Relaxed structures from a DFT study of the reaction GeCl4(g) → GeCl3* + Cl* (dissociative adsorption) at the two atoms of one dimer (bare Si and bare Si) on otherwise H-covered Si(001)-2×1

They can include metastable forms and reference structures, such as a clean host or a free molecule. Learned potentials proposed many of the starting structures, and made any amorphous part.

A slab (Cl4GeH46Si112), relaxed in r2SCAN+rVV10 with the first 64 atoms held:
163
Lattice="15.3748 0 0 0 15.3748 0 0 0 27.5" pbc="T T F"
H 1.922 0.789 6
H 5.766 0.789 6
H 9.609 0.789 6
H 13.453 0.789 6
H 1.922 3.055 6
H 5.766 3.055 6
H 9.609 3.055 6
H 13.453 3.055 6
H 1.922 4.633 6
H 5.766 4.633 6
H 9.609 4.633 6
H 13.453 4.633 6
H 1.922 6.899 6
H 5.766 6.899 6
H 9.609 6.899 6
H 13.453 6.899 6
H 1.922 8.476 6
H 5.766 8.476 6
H 9.609 8.476 6
H 13.453 8.476 6
H 1.922 10.742 6
H 5.766 10.742 6
H 9.609 10.742 6
H 13.453 10.742 6
H 1.922 12.32 6
H 5.766 12.32 6
H 9.609 12.32 6
H 13.453 12.32 6
H 1.922 14.586 6
H 5.766 14.586 6
H 9.609 14.586 6
H 13.453 14.586 6
Si 1.922 1.922 6.968
Si 5.766 1.922 6.968
Si 9.609 1.922 6.968
Si 13.453 1.922 6.968
Si 1.922 5.766 6.968
Si 5.766 5.766 6.968
Si 9.609 5.766 6.968
Si 13.453 5.766 6.968
Si 1.922 9.609 6.968
Si 5.766 9.609 6.968
Si 9.609 9.609 6.968
Si 13.453 9.609 6.968
Si 1.922 13.453 6.968
Si 5.766 13.453 6.968
Si 9.609 13.453 6.968
Si 13.453 13.453 6.968
Si 0 1.922 8.327
Si 3.844 1.922 8.327
Si 7.687 1.922 8.327
Si 11.531 1.922 8.327
Si 0 5.766 8.327
Si 3.844 5.766 8.327
Si 7.687 5.766 8.327
Si 11.531 5.766 8.327
Si 0 9.609 8.327
Si 3.844 9.609 8.327
Si 7.687 9.609 8.327
Si 11.531 9.609 8.327
Si 0 13.453 8.327
Si 3.844 13.453 8.327
Si 7.687 13.453 8.327
Si 11.531 13.453 8.327
Si 3.875 0.001 9.681
Si 7.652 0.001 9.682
Si 11.562 0 9.684
Si 15.34 0 9.685
Si 3.88 3.845 9.686
Si 7.65 3.842 9.679
Si 11.57 3.841 9.677
Si 15.345 3.844 9.683
Si 3.876 7.688 9.686
Si 7.65 7.689 9.686
Si 11.556 7.688 9.689
Si 15.341 7.688 9.686
Si 3.882 11.529 9.688
Si 7.657 11.53 9.684
Si 11.572 11.532 9.679
Si 15.346 11.53 9.685
Si 9.612 3.827 10.935
Si 9.62 11.536 10.947
Si 1.921 0.002 10.956
Si 9.606 0 10.956
Si 1.924 3.845 10.959
Si 1.92 7.689 10.962
Si 9.601 7.688 10.969
Si 1.925 11.529 10.961
Si 5.762 0.001 11.121
Si 13.45 0.001 11.127
Si 5.768 3.849 11.132
Si 13.455 3.841 11.123
Si 5.762 7.687 11.132
Si 13.448 7.691 11.127
Si 5.772 11.524 11.134
Si 13.456 11.532 11.128
Si 1.92 1.923 12.274
Si 9.603 1.921 12.269
Si 9.57 5.743 12.256
Si 1.921 5.766 12.276
Si 1.92 9.609 12.283
Si 9.583 9.621 12.283
Si 1.923 13.455 12.27
Si 9.603 13.453 12.266
Si 5.762 1.921 12.523
Si 13.45 1.924 12.531
Si 5.775 5.77 12.541
Si 13.458 5.767 12.521
Si 5.781 9.602 12.545
Si 13.46 9.61 12.536
Si 5.765 13.456 12.52
Si 13.451 13.453 12.529
Si 11.415 5.719 13.739
Si 0.108 1.923 13.768
Si 3.733 1.924 13.767
Si 7.79 1.924 13.762
Si 11.413 1.925 13.765
Si 0.109 5.766 13.772
Si 3.736 5.767 13.768
Si 7.803 5.815 13.795
Si 0.111 9.611 13.789
Si 3.74 9.606 13.769
Si 7.805 9.554 13.809
Si 11.432 9.658 13.788
Si 0.111 13.458 13.763
Si 3.737 13.457 13.762
Si 7.79 13.451 13.761
Si 11.412 13.459 13.759
Si 10.451 7.683 14.542
Si 0.719 0.002 14.987
Si 3.127 0.001 14.985
Si 8.396 0 14.979
Si 10.804 0.002 14.983
Si 0.717 3.843 14.99
Si 3.126 3.846 14.987
Si 10.772 3.833 14.991
Si 8.366 3.855 14.981
Si 0.722 7.682 14.997
Si 3.129 7.686 14.991
Si 0.734 11.544 14.985
Si 3.14 11.533 14.982
Si 8.363 11.522 14.985
Si 10.766 11.564 15
Si 8.243 7.678 15.215
H 3.662 0 16.379
H 7.862 -0.001 16.373
H 11.342 -0.001 16.376
H 0.179 3.844 16.383
H 3.659 3.843 16.382
H 7.85 3.833 16.382
H 11.331 3.856 16.375
H 0.197 7.663 16.394
H 3.662 7.685 16.385
H 3.668 11.539 16.378
H 7.848 11.55 16.387
H 0.224 11.577 16.387
H 11.31 11.587 16.386
H 0.182 15.372 16.38
Cl 12.255 6.767 17.274
Cl 13.617 9.92 17.516
Ge 12.26 8.566 18.411
Cl 10.31 9.376 18.417
Cl 12.874 8.134 20.386
